Crystal record: CaLaCuS3 (Cmcm)

CaLaCuS3 was built from CaScCuS3 (Cmcm; itself a constructed crystal) by replacing Sc by La.

The geometry is from r2SCAN (VASP, 500 eV cutoff) under symmetry constraints. Single-point runs followed with the hybrid HSE06 (VASP). Values from PBEsol (VASP) follow a separate relaxation.

Computing times, on virtual CPUs of a shared AMD EPYC server
Method | k-points | One run
r2SCAN (VASP) | 7×7×3 | 6.8 min on 16 CPUs
PBEsol (VASP) | 7×7×3 | 3.6 min on 6 CPUs
HSE06 (VASP) | 4×4×2 | 25 min on 16 CPUs
One run is the wall time to compute the 12-atom cell from scratch, at fixed geometry with those k-points, plus any analysis of its bands, orbitals and charges, which differs between methods.

A machine-learned potential finds that this structure, once disturbed, distorts and gains at least 30 meV per atom. The formation energy's elemental references include the S8 molecule.

data_CaLaCuS3
_symmetry_space_group_name_H-M 'Cmcm'
_symmetry_Int_Tables_number 63
_cell_length_a 3.954
_cell_length_b 12.514
_cell_length_c 10.933
_cell_angle_alpha 90
_cell_angle_beta 90
_cell_angle_gamma 90
loop_
_atom_site_label
_atom_site_fract_x
_atom_site_fract_y
_atom_site_fract_z
S1 0 0.084 0.25
S2 0 0.3553 0.0889
Ca1 0 0.2462 0.75
La1 0 0 0
Cu1 0 0.4758 0.25

Ca has 6 S at 2.90 to 2.94 Å.

Band gap (eV): r2SCAN gives 1.62, HSE06 gives 2.23, PBEsol gives 1.25
Formation energy (eV/atom): r2SCAN gives −1.906, PBEsol gives −1.699
Volume per atom (Å³): r2SCAN gives 22.54, PBEsol gives 21.62
Harmonic-mean electron mass (m_e): r2SCAN gives 0.910, PBEsol gives 1.080
Harmonic-mean hole mass (m_e): r2SCAN gives 0.98, PBEsol gives 0.78

In r2SCAN the gap is indirect; the valence edge is mainly Cu d and S p; the conduction edge is mainly La d and Cu d.

At 0 K, the machine-learned potential MACE-MPA-0 finds it unstable, with imaginary vibration in a supercell of 48 atoms (down to 29i cm⁻¹).